Relaxed structures: Fd-3m La2Hf2O7(110) on P-421m BaSe3(100)

2 cells of La2Hf2O7(110) on 5 of BaSe3(100), with [1-10] along [010]; the film is strained by −1.5% and −3.7% in the plane and +2.1% along its normal. The learned potential PET-MAD placed the film on the substrate, for up to three pairs of terminations. DFT then relaxed up to 6 Å on each side of the interface, with the rest of the substrate held and the rest of the film rigid, and the same atoms of each slab alone.

The interface (35 Ba, 40 Hf, 40 La, 140 O and 105 Se atoms), relaxed in r2SCAN+rVV10:
360
Lattice="0 7.3075 0 -21.143 0 0 0 0 60.48" pbc="T T F"
Se -19.036 2.006 7.361
Se -14.807 2.006 7.361
Se -10.578 2.006 7.361
Se -6.35 2.006 7.361
Se -2.121 2.006 7.361
Se -20.364 3.45 8.66
Se -16.136 3.45 8.66
Se -11.907 3.45 8.66
Se -7.679 3.45 8.66
Se -3.45 3.45 8.66
Ba -21.12 0.088 9.063
Ba -16.892 0.088 9.063
Ba -12.663 0.088 9.063
Ba -8.434 0.088 9.063
Ba -4.206 0.088 9.063
Se -19.063 4.957 10.056
Se -14.834 4.957 10.056
Se -10.606 4.957 10.056
Se -6.377 4.957 10.056
Se -2.148 4.957 10.056
Se -18.97 1.46 11.142
Se -14.741 1.46 11.142
Se -10.513 1.46 11.142
Se -6.284 1.46 11.142
Se -2.055 1.46 11.142
Se -17.648 0.042 12.539
Se -13.419 0.042 12.539
Se -9.19 0.042 12.539
Se -4.962 0.042 12.539
Se -0.733 0.042 12.539
Ba -21.126 3.712 12.457
Ba -16.898 3.712 12.457
Ba -12.669 3.712 12.457
Ba -8.441 3.712 12.457
Ba -4.212 3.712 12.457
Se -18.971 5.91 13.883
Se -14.742 5.91 13.883
Se -10.513 5.91 13.883
Se -6.285 5.91 13.883
Se -2.056 5.91 13.883
Se -19.087 2.256 14.742
Se -14.858 2.256 14.742
Se -10.63 2.256 14.742
Se -6.401 2.256 14.742
Se -2.172 2.256 14.742
Ba -16.914 0 16.139
Ba -12.686 0 16.139
Ba -8.457 0 16.139
Ba -4.229 0 16.139
Ba 0 0 16.139
Se -20.419 3.654 16.139
Se -16.19 3.654 16.139
Se -11.961 3.654 16.139
Se -7.733 3.654 16.139
Se -3.504 3.654 16.139
Se -19.087 5.051 17.537
Se -14.858 5.051 17.537
Se -10.63 5.051 17.537
Se -6.401 5.051 17.537
Se -2.172 5.051 17.537
Se -18.971 1.397 18.395
Se -14.742 1.397 18.395
Se -10.513 1.397 18.395
Se -6.285 1.397 18.395
Se -2.056 1.397 18.395
Se -17.639 0 19.793
Se -13.41 0 19.793
Se -9.182 0 19.793
Se -4.953 0 19.793
Se -0.724 0 19.793
Ba -16.914 3.654 19.793
Ba -12.686 3.654 19.793
Ba -8.457 3.654 19.793
Ba -4.229 3.654 19.793
Ba 0 3.654 19.793
Se -18.971 5.91 21.19
Se -14.742 5.91 21.19
Se -10.513 5.91 21.19
Se -6.285 5.91 21.19
Se -2.056 5.91 21.19
Se -19.087 2.256 22.049
Se -14.858 2.256 22.049
Se -10.63 2.256 22.049
Se -6.401 2.256 22.049
Se -2.172 2.256 22.049
Ba -16.914 0 23.447
Ba -12.686 0 23.447
Ba -8.457 0 23.447
Ba -4.229 0 23.447
Ba 0 0 23.447
Se -20.419 3.654 23.447
Se -16.19 3.654 23.447
Se -11.961 3.654 23.447
Se -7.733 3.654 23.447
Se -3.504 3.654 23.447
Se -19.087 5.051 24.844
Se -14.858 5.051 24.844
Se -10.63 5.051 24.844
Se -6.401 5.051 24.844
Se -2.172 5.051 24.844
Se -18.971 1.397 25.703
Se -14.742 1.397 25.703
Se -10.513 1.397 25.703
Se -6.285 1.397 25.703
Se -2.056 1.397 25.703
Se -17.525 7.279 26.92
Ba -12.733 3.614 27.043
Ba -8.439 3.658 26.965
Se -9.216 7.213 26.98
Se -4.883 0.08 27.109
Ba -16.951 3.591 27.064
Se -13.429 7.266 27.056
Se -0.753 7.284 27.14
Ba -4.192 3.67 27.167
Ba -0.015 3.619 27.259
Se -10.621 5.814 28.317
Se -14.761 5.882 28.476
Se -6.175 5.958 28.504
Se -18.744 6.018 28.578
Se -2.056 5.978 28.654
Se -10.687 2.268 29.231
Se -6.507 2.329 29.246
Se -14.972 2.286 29.557
Se -19.616 1.731 29.775
Se -2.539 2.042 29.819
Ba -8.544 0.005 30.239
Se -8.066 3.683 30.432
Ba -12.62 7.252 30.441
Se -12.095 3.666 30.641
Se -21.048 3.401 30.72
Se -3.845 3.644 31.018
Ba -16.755 7.146 30.964
Se -15.957 3.799 31.121
Se -19.391 5.037 31.241
Ba -4.956 0.274 31.389
Ba -0.52 0.012 31.648
Se -6.687 4.959 31.945
Se -10.648 4.951 32.058
Se -14.201 4.987 32.228
O -7.585 0.945 32.36
Se -2.655 5.007 32.607
O -17.21 5.429 33.157
O -17.452 1.04 33.31
La -8.528 2.904 33.504
La -18.947 2.985 33.506
O -5.733 6.771 33.66
O -20.169 0.747 33.836
Hf -7.815 6.804 33.817
Hf -18.531 6.698 33.918
O -9.272 0.829 34.322
O -19.809 5.168 34.323
O -9.023 5.229 34.28
La -4.981 4.721 34.83
O -0.007 2.983 35.034
O -10.563 3.051 35.045
La -15.765 4.837 34.996
O -6.823 3.021 35.237
O -17.531 3.148 35.379
O -1.033 6.626 35.385
O -11.543 6.721 35.428
O -14.708 6.728 35.537
Hf -0.11 1.094 35.649
La -15.977 1.26 35.592
O -3.654 2.905 35.59
O -14.344 3.01 35.581
Hf -10.588 4.981 35.621
La -5.324 1.081 35.717
Hf -0.092 4.882 35.69
O -17.694 6.673 35.668
O -7.262 6.874 35.719
Hf -10.65 1.177 35.762
O -4.137 6.477 35.815
O -19.828 0.976 36.977
O -11.971 4.578 37.117
O -9.326 5.144 37.142
O -9.337 1.07 37.224
O -1.375 1.41 37.209
O -12.02 1.478 37.236
O -1.394 4.529 37.243
O -19.918 5.121 37.174
Hf -2.771 2.978 37.433
Hf -13.375 3.057 37.398
La -13.386 6.666 37.425
La -7.747 3.149 37.543
La -2.777 6.583 37.543
La -18.354 3.127 37.591
Hf -18.563 6.703 37.599
Hf -8.004 6.744 37.606
O -17.259 0.917 37.899
O -6.666 0.933 37.923
O -14.669 1.538 37.871
O -4.051 1.465 37.901
O -14.624 4.546 37.925
O -4.024 4.427 38.015
O -17.3 5.239 38.037
O -6.737 5.266 38.048
O -19.804 3.023 39.422
O -9.215 3.074 39.397
O -12.04 6.702 39.429
Hf -15.9 1.214 39.491
Hf -5.333 1.207 39.509
La -0.127 1.238 39.507
La -10.695 1.262 39.477
O -16.806 3.046 39.483
O -6.24 3.038 39.475
O -1.876 2.994 39.48
O -12.493 3.063 39.457
La -0.111 4.822 39.503
Hf -15.888 4.882 39.496
La -10.695 4.854 39.463
Hf -5.333 4.873 39.498
O -19.449 6.74 39.457
O -15.019 6.707 39.488
O -8.907 6.731 39.482
O -4.437 6.692 39.504
O -1.419 6.674 39.502
O -17.23 0.901 41.078
O -6.659 0.901 41.078
O -14.63 1.535 41.077
O -4.059 1.535 41.077
O -14.627 4.558 41.079
O -4.056 4.558 41.079
O -17.234 5.184 41.078
O -6.663 5.184 41.078
La -18.573 3.045 41.42
Hf -13.288 3.044 41.42
La -8.001 3.045 41.42
Hf -2.717 3.044 41.42
Hf -18.572 6.699 41.42
La -13.289 6.699 41.42
Hf -8.001 6.699 41.42
La -2.717 6.699 41.42
O -19.913 0.903 41.763
O -9.341 0.903 41.763
O -11.949 1.533 41.765
O -1.378 1.533 41.765
O -11.946 4.557 41.762
O -1.374 4.557 41.762
O -19.915 5.187 41.761
O -9.344 5.187 41.761
La -15.93 1.217 43.358
Hf -10.644 1.217 43.358
La -5.359 1.217 43.358
Hf -0.072 1.217 43.358
O -20.321 3.046 43.36
O -17.296 3.044 43.359
O -14.117 3.041 43.358
O -9.749 3.046 43.36
O -6.724 3.044 43.359
O -3.545 3.041 43.358
La -15.93 4.871 43.358
Hf -10.645 4.874 43.356
La -5.359 4.871 43.358
Hf -0.073 4.874 43.356
O -17.745 6.698 43.359
O -14.565 6.698 43.358
O -11.546 6.698 43.357
O -7.173 6.698 43.359
O -3.994 6.698 43.358
O -0.975 6.698 43.357
O -19.913 0.904 44.955
O -9.341 0.904 44.955
O -11.948 1.53 44.954
O -1.377 1.53 44.954
O -11.944 4.555 44.954
O -1.373 4.555 44.954
O -19.916 5.189 44.953
O -9.344 5.189 44.953
La -18.575 3.046 45.295
Hf -13.286 3.045 45.295
La -8.003 3.046 45.295
Hf -2.715 3.045 45.295
Hf -18.574 6.698 45.296
La -13.287 6.699 45.295
Hf -8.003 6.698 45.296
La -2.715 6.699 45.295
O -17.232 0.903 45.638
O -6.66 0.903 45.638
O -14.629 1.534 45.636
O -4.058 1.534 45.636
O -14.627 4.557 45.638
O -4.056 4.557 45.638
O -17.235 5.186 45.64
O -6.663 5.186 45.64
Hf -15.931 1.22 47.232
La -10.645 1.217 47.234
Hf -5.359 1.22 47.232
La -0.073 1.217 47.234
O -19.851 3.045 47.234
O -16.832 3.045 47.232
O -12.459 3.044 47.234
O -9.28 3.045 47.234
O -6.261 3.045 47.232
O -1.887 3.044 47.234
Hf -15.93 4.871 47.233
La -10.645 4.871 47.233
Hf -5.358 4.871 47.233
La -0.073 4.871 47.233
O -19.403 6.695 47.233
O -15.035 6.7 47.235
O -12.01 6.698 47.234
O -8.831 6.695 47.233
O -4.463 6.7 47.235
O -1.438 6.698 47.234
O -17.258 0.901 48.785
O -6.687 0.901 48.785
O -14.633 1.552 48.791
O -4.061 1.552 48.791
O -14.633 4.538 48.792
O -4.062 4.538 48.792
O -17.257 5.186 48.789
O -6.685 5.186 48.789
La -18.41 3.043 49.059
La -7.839 3.043 49.059
Hf -18.542 6.698 49.124
Hf -7.971 6.698 49.124
Hf -13.321 3.044 49.267
Hf -2.749 3.044 49.267
La -13.345 6.701 49.258
La -2.774 6.701 49.258
O -11.956 1.496 49.518
O -1.384 1.496 49.518
O -11.956 4.594 49.515
O -1.384 4.594 49.515
O -19.88 0.958 49.559
O -9.309 0.958 49.559
O -19.88 5.131 49.559
O -9.308 5.131 49.559
O -17.69 6.698 51.024
O -7.119 6.698 51.024
Hf -10.597 1.127 51.061
Hf -0.025 1.127 51.061
O -14.313 3.045 51.094
O -3.741 3.045 51.094
Hf -10.599 4.963 51.058
Hf -0.027 4.963 51.058
O -14.692 6.698 51.095
O -4.12 6.698 51.095
La -15.878 1.264 51.244
La -5.307 1.264 51.244
O -17.576 3.042 51.163
O -7.005 3.042 51.163
La -15.884 4.827 51.229
La -5.312 4.827 51.229
O -11.588 6.699 51.248
O -1.016 6.699 51.248
O -21.089 3.045 51.637
O -10.517 3.045 51.637
O -19.878 0.82 52.595
O -9.306 0.82 52.595
O -19.879 5.267 52.594
O -9.308 5.267 52.594
Hf -18.37 6.698 52.843
Hf -7.798 6.698 52.843
La -18.761 3.051 53.05
La -8.19 3.051 53.05
O -17.26 1.057 53.242
O -6.688 1.057 53.242
O -17.264 5.025 53.24
O -6.692 5.025 53.24

The strained slab of Fd-3m La2Hf2O7(110) alone (40 Hf, 40 La and 140 O atoms), relaxed in r2SCAN+rVV10:
220
Lattice="0 7.3075 0 -21.143 0 0 0 0 33.6" pbc="T T F"
O -17.366 1.075 6.91
O -6.793 1.073 6.91
O -17.368 5.044 6.915
O -6.798 5.042 6.916
La -18.867 3.063 7.099
La -8.296 3.066 7.099
Hf -18.476 6.714 7.299
Hf -7.904 6.715 7.299
O -19.977 0.842 7.536
O -9.405 0.842 7.537
O -19.978 5.279 7.536
O -9.407 5.279 7.536
O -10.605 3.061 8.5
O -0.034 3.061 8.499
La -16.017 1.268 8.92
La -5.446 1.267 8.919
La -16.021 4.855 8.933
La -5.449 4.855 8.937
O -11.64 6.715 8.922
O -1.069 6.715 8.921
O -17.671 3.058 8.997
O -14.425 3.061 9.043
O -7.1 3.058 8.997
O -3.854 3.061 9.044
O -14.787 6.714 9.015
O -4.216 6.714 9.016
Hf -10.667 1.151 9.093
Hf -0.096 1.151 9.093
Hf -10.669 4.97 9.094
Hf -0.097 4.97 9.094
O -17.809 6.716 9.119
O -7.239 6.716 9.12
O -19.945 0.996 10.582
O -9.373 0.996 10.583
O -12.039 1.521 10.623
O -1.468 1.521 10.622
O -12.04 4.601 10.623
O -1.468 4.601 10.623
O -19.945 5.124 10.582
O -9.373 5.125 10.582
Hf -13.426 3.061 10.832
Hf -2.855 3.061 10.832
La -13.416 6.715 10.84
La -2.844 6.716 10.84
La -18.483 3.059 11.134
La -7.912 3.058 11.135
Hf -18.633 6.714 11.059
Hf -8.061 6.714 11.059
O -17.319 0.901 11.377
O -6.747 0.901 11.376
O -14.698 1.556 11.351
O -4.126 1.556 11.352
O -14.699 4.565 11.352
O -4.128 4.565 11.351
O -17.317 5.22 11.375
O -6.745 5.219 11.374
Hf -15.962 1.225 12.932
Hf -5.39 1.225 12.932
La -10.813 1.261 12.915
La -0.241 1.26 12.915
O -19.951 3.061 12.923
O -16.887 3.061 12.941
O -12.563 3.06 12.907
O -9.38 3.061 12.924
O -6.316 3.061 12.941
O -1.991 3.06 12.907
Hf -15.962 4.897 12.934
La -10.811 4.863 12.916
Hf -5.39 4.896 12.934
La -0.24 4.863 12.915
O -19.523 6.715 12.903
O -15.101 6.714 12.942
O -12.132 6.715 12.879
O -8.951 6.714 12.904
O -4.53 6.714 12.942
O -1.56 6.715 12.879
O -17.308 0.917 14.519
O -6.737 0.917 14.519
O -14.708 1.552 14.518
O -4.137 1.552 14.518
O -14.705 4.574 14.52
O -4.134 4.574 14.52
O -17.312 5.2 14.519
O -6.741 5.2 14.519
La -18.651 3.062 14.861
Hf -13.366 3.061 14.861
La -8.079 3.062 14.861
Hf -2.795 3.061 14.861
Hf -18.65 6.715 14.861
La -13.367 6.716 14.861
Hf -8.079 6.715 14.861
La -2.796 6.716 14.861
O -19.991 0.919 15.204
O -9.419 0.919 15.204
O -12.027 1.549 15.206
O -1.456 1.549 15.206
O -12.024 4.573 15.203
O -1.452 4.573 15.203
O -19.993 5.204 15.202
O -9.422 5.204 15.202
La -16.009 1.234 16.799
Hf -10.722 1.234 16.799
La -5.437 1.234 16.799
Hf -0.15 1.234 16.799
O -20.399 3.062 16.801
O -17.374 3.06 16.8
O -14.195 3.058 16.799
O -9.827 3.062 16.801
O -6.802 3.06 16.8
O -3.623 3.058 16.799
La -16.009 4.887 16.799
Hf -10.723 4.89 16.797
La -5.437 4.887 16.799
Hf -0.151 4.89 16.797
O -17.823 6.714 16.8
O -14.644 6.715 16.799
O -11.624 6.715 16.798
O -7.251 6.714 16.8
O -4.072 6.715 16.799
O -1.053 6.715 16.798
O -19.991 0.92 18.396
O -9.42 0.92 18.396
O -12.027 1.546 18.395
O -1.455 1.546 18.395
O -12.022 4.571 18.395
O -1.451 4.571 18.395
O -19.994 5.205 18.394
O -9.422 5.205 18.394
La -18.653 3.062 18.736
Hf -13.364 3.061 18.736
La -8.081 3.062 18.736
Hf -2.793 3.061 18.736
Hf -18.652 6.715 18.737
La -13.365 6.715 18.736
Hf -8.081 6.715 18.737
La -2.793 6.715 18.736
O -17.31 0.919 19.079
O -6.738 0.919 19.079
O -14.708 1.55 19.077
O -4.136 1.55 19.077
O -14.705 4.573 19.079
O -4.134 4.573 19.079
O -17.313 5.203 19.081
O -6.742 5.203 19.081
Hf -16.009 1.236 20.673
La -10.723 1.233 20.675
Hf -5.437 1.236 20.673
La -0.151 1.233 20.675
O -19.929 3.061 20.675
O -16.91 3.061 20.673
O -12.537 3.06 20.675
O -9.358 3.061 20.675
O -6.339 3.061 20.673
O -1.965 3.06 20.675
Hf -16.008 4.887 20.674
La -10.723 4.887 20.674
Hf -5.436 4.887 20.674
La -0.151 4.887 20.674
O -19.481 6.712 20.674
O -15.113 6.716 20.676
O -12.088 6.714 20.675
O -8.909 6.712 20.674
O -4.542 6.716 20.676
O -1.516 6.714 20.675
O -17.336 0.917 22.226
O -6.765 0.917 22.226
O -14.711 1.569 22.232
O -4.139 1.569 22.232
O -14.711 4.555 22.233
O -4.14 4.555 22.233
O -17.335 5.203 22.23
O -6.763 5.203 22.23
La -18.488 3.059 22.5
La -7.917 3.059 22.5
Hf -18.62 6.714 22.565
Hf -8.049 6.714 22.565
Hf -13.399 3.061 22.708
Hf -2.828 3.061 22.708
La -13.424 6.718 22.699
La -2.852 6.718 22.699
O -19.958 0.975 23
O -9.387 0.975 23
O -12.034 1.513 22.959
O -1.462 1.513 22.959
O -12.034 4.611 22.956
O -1.462 4.611 22.956
O -19.958 5.148 23
O -9.386 5.148 23
Hf -10.675 1.144 24.502
Hf -0.103 1.144 24.502
O -14.391 3.061 24.535
O -3.819 3.061 24.535
Hf -10.677 4.979 24.499
Hf -0.106 4.979 24.499
O -17.768 6.714 24.465
O -14.77 6.715 24.536
O -7.197 6.714 24.465
O -4.199 6.715 24.536
O -17.654 3.058 24.604
O -7.083 3.058 24.604
La -15.956 1.28 24.685
La -5.385 1.28 24.685
La -15.962 4.843 24.67
La -5.39 4.843 24.67
O -11.666 6.716 24.689
O -1.094 6.716 24.689
O -10.595 3.062 25.078
O -0.024 3.062 25.078
O -19.956 0.837 26.036
O -9.385 0.837 26.036
O -19.957 5.283 26.035
O -9.386 5.283 26.035
Hf -18.448 6.714 26.284
Hf -7.877 6.714 26.284
La -18.839 3.067 26.491
La -8.268 3.067 26.491
O -17.338 1.074 26.683
O -6.766 1.074 26.683
O -17.342 5.041 26.681
O -6.77 5.041 26.681
